Relaxed structures: P21/c MoO2(010) on Fd-3m LaRh2(111)

1 cell of MoO2(010) on 1 of LaRh2(111), with [001] along [10-1]; the film is strained by −2.3% and −4.4% in the plane and +4.0% along its normal. The learned potential PET-MAD placed the film on the substrate, for up to three pairs of terminations. DFT then relaxed up to 6 Å on each side of the interface, with the rest of the substrate held and the rest of the film rigid, and the same atoms of each slab alone.

The interface (6 La, 10 Mo, 20 O and 12 Rh atoms), relaxed in r2SCAN+rVV10:
48
Lattice="5.3938 0 0 -2.6969 4.6712 0 0 0 40.32" pbc="T T F"
La 0.008 3.122 7.046
Rh 1.337 0.762 8.492
Rh 4.074 0.768 8.499
Rh 2.703 3.136 8.498
La -0.001 3.112 10.243
Rh 2.698 1.554 10.619
La 2.694 4.67 11.241
Rh 2.697 0 12.879
Rh -1.348 2.336 12.879
Rh 1.348 2.336 12.879
La -2.684 4.655 14.556
Rh 0.005 3.111 15.059
La 2.727 1.53 15.687
Rh 0 1.538 17.188
Rh 1.357 3.875 17.224
Rh -1.309 3.845 17.392
La 2.648 1.526 19.116
Rh -2.67 4.636 19.446
O 0.977 2.512 20.549
O 4.079 0.802 20.86
Mo 1.991 3.751 21.798
Mo 0.376 1.3 21.916
O 2.133 1.953 22.708
O -1.815 4.313 22.817
O 0.884 4.286 23.274
O -0.621 1.968 23.377
Mo 3.094 1.244 24.327
Mo -0.702 3.769 24.389
O 3.017 3.06 25.288
O 1.513 0.732 25.386
O 4.216 0.735 25.818
O 0.324 3.057 25.918
Mo 1.994 3.77 26.835
Mo 0.397 1.269 26.896
O 2.057 1.989 27.858
O -1.857 4.312 27.943
O 0.862 4.313 28.347
O -0.629 1.981 28.46
Mo 3.096 1.27 29.337
Mo -0.731 3.79 29.395
O 3.009 3.075 30.415
O 1.517 0.743 30.471
O 4.156 0.763 30.983
O 0.225 3.105 31.055
Mo 1.955 3.711 31.822
Mo 0.45 1.275 31.89
O 1.66 2.246 33.017
O 5.35 0.072 33.267

The strained slab of P21/c MoO2(010) alone (10 Mo and 20 O atoms), relaxed in r2SCAN+rVV10:
30
Lattice="5.3938 0 0 -2.6969 4.6712 0 0 0 25.92" pbc="T T F"
O 4.935 0.365 6.717
O 0.839 2.68 6.731
Mo 1.925 3.638 7.997
Mo 0.49 1.337 8.068
O 2.308 1.804 8.653
O -1.701 4.213 8.71
O 0.937 4.206 9.442
O -0.563 1.945 9.495
Mo 3.105 1.21 10.437
Mo -0.729 3.765 10.48
O 2.978 3.051 11.336
O 1.471 0.735 11.441
O 4.184 0.732 11.927
O 0.284 3.064 12.004
Mo 1.975 3.76 12.926
Mo 0.379 1.259 12.987
O 2.038 1.979 13.95
O -1.876 4.303 14.035
O 0.843 4.303 14.439
O -0.648 1.971 14.552
Mo 3.077 1.261 15.429
Mo -0.75 3.78 15.487
O 2.99 3.065 16.506
O 1.498 0.734 16.563
O 4.137 0.753 17.074
O 0.207 3.095 17.146
Mo 1.936 3.701 17.914
Mo 0.431 1.266 17.981
O 1.641 2.236 19.108
O 5.331 0.062 19.358

The interface (6 La, 10 Mo, 20 O and 12 Rh atoms), relaxed in r2SCAN+rVV10:
48
Lattice="5.3938 0 0 -2.6969 4.6712 0 0 0 40.32" pbc="T T F"
Rh 0.007 0.001 6.545
La 0 3.104 6.773
Rh 1.365 0.775 8.583
Rh 4.032 0.78 8.58
Rh 2.696 3.092 8.575
La -0.002 3.107 10.175
Rh 2.698 1.551 10.786
La 2.695 4.665 11.314
Rh 2.697 0 12.987
Rh -1.348 2.336 12.987
Rh 1.348 2.336 12.987
La 5.371 0.005 14.592
Rh -0.018 3.127 15.178
La 2.659 1.564 15.727
Rh -1.44 3.942 17.248
Rh -0.069 1.574 17.311
Rh 1.28 3.936 17.365
La 2.709 1.606 19.106
O 4.024 2.257 20.93
O 2.232 0.25 20.951
Mo -0.143 3.344 22.145
Mo 3.667 0.789 22.263
O 0.024 1.458 23.016
O 1.495 3.779 23.157
O -1.221 3.793 23.605
O 2.682 1.437 23.71
Mo 0.979 0.763 24.652
Mo 2.584 3.274 24.718
O 0.9 2.562 25.611
O 4.789 0.235 25.708
O 2.097 0.24 26.148
O 3.603 2.554 26.244
Mo 3.675 0.771 27.227
Mo -0.123 3.272 27.166
O -0.06 1.491 28.189
O 1.421 3.815 28.274
O -1.254 3.815 28.678
O 2.649 1.483 28.791
Mo 0.98 0.773 29.668
Mo 2.547 3.292 29.726
O 0.893 2.577 30.746
O 4.794 0.245 30.802
O 2.039 0.266 31.313
O 3.503 2.607 31.385
Mo 3.728 0.778 32.22
Mo -0.161 3.213 32.153
O -0.456 1.748 33.347
O 0.536 4.246 33.598
